Relaxed structures from a DFT study of a free-standing 3.07 nm thick (111) film of CoSi2 (Fm-3m); 30 atomic layers, both faces Si-terminated and cut 0.77 Å above the next Co layer, with 8.2 N atoms/nm² adsorbed in an ordered layer on the top face

They can include metastable forms, forms that only their symmetry keeps from distorting, and reference structures, such as a clean host or a free molecule. Many lattices were held, and may come from another functional.

A film (10 Co, 1 N and 20 Si atoms), relaxed in PBEsol:
31
Lattice="3.757 0 0 1.8785 3.2536 0 0 0 44.1" pbc="T T F"
Si 3.767 2.171 7.604
Co 1.889 1.087 8.251
Si 0.009 0.003 9.016
Si 1.885 1.087 10.542
Co 0.005 0.002 11.321
Si 3.761 2.172 12.069
Si 3.755 0.005 13.622
Co 3.754 2.175 14.377
Si 1.875 1.09 15.135
Si 3.75 2.176 16.676
Co 1.871 1.092 17.437
Si 3.749 0.007 18.211
Si 1.869 1.093 19.736
Co 3.748 0.009 20.51
Si 3.748 2.178 21.273
Si 3.745 0.009 22.811
Co 3.745 2.179 23.572
Si 1.867 1.094 24.34
Si 3.746 2.176 25.875
Co 1.867 1.091 26.639
Si 3.744 0.006 27.413
Si 1.868 1.087 28.94
Co 3.745 0.002 29.717
Si 3.746 2.167 30.465
Si 5.619 3.228 32.011
Co 3.732 2.132 32.774
Si 1.87 1.055 33.5
Si 3.96 2.249 35.075
Co 2.048 1.101 35.754
Si 0.17 0.283 36.724
N 2.949 2.046 37.131

A film (10 Co, 1 N and 20 Si atoms), relaxed in PBEsol:
31
Lattice="3.757 0 0 1.8785 3.2536 0 0 0 44.1" pbc="T T F"
Si 3.76 2.176 7.623
Co 1.881 1.091 8.271
Si 3.759 0.007 9.035
Si 1.879 1.091 10.561
Co 3.758 0.006 11.34
Si 3.757 2.175 12.088
Si 3.753 0.006 13.642
Co 3.752 2.175 14.396
Si 1.873 1.09 15.155
Si 3.743 2.177 16.696
Co 1.865 1.092 17.458
Si 3.742 0.007 18.233
Si 1.851 1.092 19.759
Co 3.728 0.008 20.534
Si 3.726 2.176 21.299
Si 3.705 0.004 22.837
Co 3.703 2.172 23.6
Si 1.822 1.087 24.369
Si 3.676 2.165 25.903
Co 1.794 1.079 26.669
Si 5.548 3.246 27.444
Si 1.772 1.067 28.97
Co 5.526 3.234 29.747
Si 3.644 2.15 30.494
Si 5.489 3.224 32.045
Co 3.598 2.136 32.801
Si 1.733 1.057 33.552
Si 3.745 2.227 35.1
Co 1.796 1.145 35.82
Si 2.026 3.164 36.8
N 3.036 1.405 37.227

A film (10 Co, 1 N and 20 Si atoms), relaxed in PBEsol:
31
Lattice="3.757 0 0 1.8785 3.2536 0 0 0 44.1" pbc="T T F"
Si 3.757 2.171 7.639
Co 1.878 1.086 8.286
Si 3.756 0.002 9.049
Si 1.877 1.088 10.576
Co 3.755 0.004 11.354
Si 3.755 2.173 12.101
Si 3.754 0.005 13.656
Co 3.753 2.175 14.411
Si 1.874 1.091 15.17
Si 3.751 2.176 16.711
Co 1.872 1.091 17.473
Si 3.749 0.007 18.249
Si 1.863 1.092 19.775
Co 3.74 0.008 20.552
Si 3.738 2.177 21.318
Si 3.718 0.013 22.857
Co 3.716 2.183 23.62
Si 1.834 1.099 24.39
Si 3.686 2.202 25.924
Co 1.804 1.119 26.69
Si 3.68 0.039 27.464
Si 1.779 1.146 28.991
Co 3.655 0.065 29.768
Si 3.656 2.237 30.517
Si 3.645 0.098 32.064
Co 3.647 2.281 32.824
Si 1.768 1.18 33.566
Si 3.655 2.082 35.122
Co 1.813 1.058 35.829
Si 5.329 3.101 36.802
N 3.304 3.092 37.225

A film (10 Co, 1 N and 20 Si atoms), relaxed in PBEsol:
31
Lattice="3.757 0 0 1.8785 3.2536 0 0 0 44.1" pbc="T T F"
Si 3.754 2.175 7.622
Co 1.875 1.09 8.268
Si 3.753 0.005 9.031
Si 1.875 1.091 10.558
Co 3.754 0.006 11.335
Si 3.754 2.175 12.081
Si 3.755 0.006 13.636
Co 3.755 2.175 14.389
Si 1.877 1.09 15.146
Si 3.754 2.177 16.687
Co 1.875 1.093 17.448
Si 3.754 0.008 18.223
Si 1.875 1.094 19.749
Co 3.754 0.01 20.524
Si 3.755 2.179 21.287
Si 0.009 0.009 22.826
Co 3.767 2.178 23.588
Si 1.891 1.093 24.356
Si 3.791 2.174 25.891
Co 1.915 1.088 26.656
Si 0.039 0.002 27.43
Si 1.927 1.079 28.956
Co 1.929 3.246 29.733
Si 3.809 2.162 30.481
Si 1.943 3.236 32.03
Co 3.833 2.149 32.79
Si 1.94 1.073 33.534
Si 3.658 2.258 35.089
Co 1.849 1.177 35.798
Si 5.375 3.201 36.774
N 4.357 1.451 37.197

A film (10 Co, 1 N and 20 Si atoms), relaxed in PBEsol:
31
Lattice="3.757 0 0 1.8785 3.2536 0 0 0 44.1" pbc="T T F"
Si 3.762 2.173 7.629
Co 1.883 1.089 8.276
Si 0.004 0.005 9.039
Si 1.881 1.09 10.566
Co 3.759 0.006 11.344
Si 3.758 2.175 12.091
Si 3.756 0.007 13.646
Co 3.755 2.177 14.399
Si 1.876 1.092 15.157
Si 3.752 2.177 16.698
Co 1.873 1.093 17.46
Si 3.751 0.009 18.236
Si 1.868 1.094 19.762
Co 3.746 0.01 20.538
Si 3.746 2.179 21.302
Si 3.738 0.011 22.841
Co 3.737 2.18 23.603
Si 1.858 1.096 24.373
Si 3.729 2.18 25.907
Co 1.849 1.096 26.673
Si 3.725 0.012 27.448
Si 1.842 1.102 28.975
Co 3.718 0.018 29.751
Si 3.718 2.185 30.5
Si 3.699 0.009 32.05
Co 3.691 2.17 32.808
Si 1.825 1.094 33.556
Si 3.856 2.262 35.107
Co 1.945 1.116 35.822
Si 3.81 0.304 36.798
N 2.798 2.061 37.226

A film (10 Co, 1 N and 20 Si atoms), relaxed in PBEsol:
31
Lattice="3.757 0 0 1.8785 3.2536 0 0 0 44.1" pbc="T T F"
Si 3.767 2.172 7.605
Co 1.888 1.087 8.253
Si 0.009 0.003 9.018
Si 1.885 1.088 10.544
Co 0.005 0.004 11.323
Si 3.761 2.173 12.072
Si 3.754 0.004 13.626
Co 3.753 2.174 14.381
Si 1.874 1.09 15.141
Si 3.749 2.175 16.681
Co 1.87 1.09 17.444
Si 3.748 0.006 18.22
Si 1.868 1.091 19.746
Co 3.746 0.007 20.522
Si 3.746 2.176 21.288
Si 3.748 0.01 22.826
Co 3.748 2.18 23.59
Si 1.87 1.095 24.361
Si 3.753 2.18 25.895
Co 1.875 1.096 26.661
Si 3.753 0.013 27.435
Si 1.874 1.092 28.962
Co 3.752 0.008 29.738
Si 3.753 2.179 30.485
Si 3.745 0.03 32.033
Co 3.748 2.212 32.792
Si 1.871 1.111 33.526
Si 3.761 1.998 35.09
Co 1.92 0.975 35.785
Si 5.443 3.015 36.753
N 3.421 2.993 37.171

A film (10 Co, 1 N and 20 Si atoms), relaxed in r2SCAN:
31
Lattice="3.757 0 0 1.8785 3.2536 0 0 0 44.1" pbc="T T F"
Si 3.755 2.173 7.594
Co 1.877 1.088 8.246
Si 3.755 0.004 9.018
Si 1.877 1.089 10.535
Co 3.755 0.005 11.32
Si 3.755 2.174 12.078
Si 3.755 0.005 13.624
Co 3.755 2.175 14.381
Si 1.876 1.09 15.141
Si 3.753 2.173 16.682
Co 1.874 1.088 17.442
Si 3.753 0.004 18.216
Si 1.875 1.09 19.744
Co 3.754 0.005 20.516
Si 3.754 2.174 21.276
Si 3.757 0.004 22.817
Co 3.758 2.172 23.578
Si 1.879 1.087 24.343
Si 3.76 2.167 25.879
Co 1.881 1.081 26.643
Si 1.881 3.249 27.413
Si 1.881 1.079 28.941
Co 1.88 3.247 29.713
Si 3.759 2.162 30.468
Si 1.894 3.249 32.012
Co 3.777 2.168 32.77
Si 1.891 1.071 33.551
Si 3.765 2.021 35.054
Co 1.923 0.989 35.831
Si 5.408 3.054 36.823
N 3.316 3.146 37.318
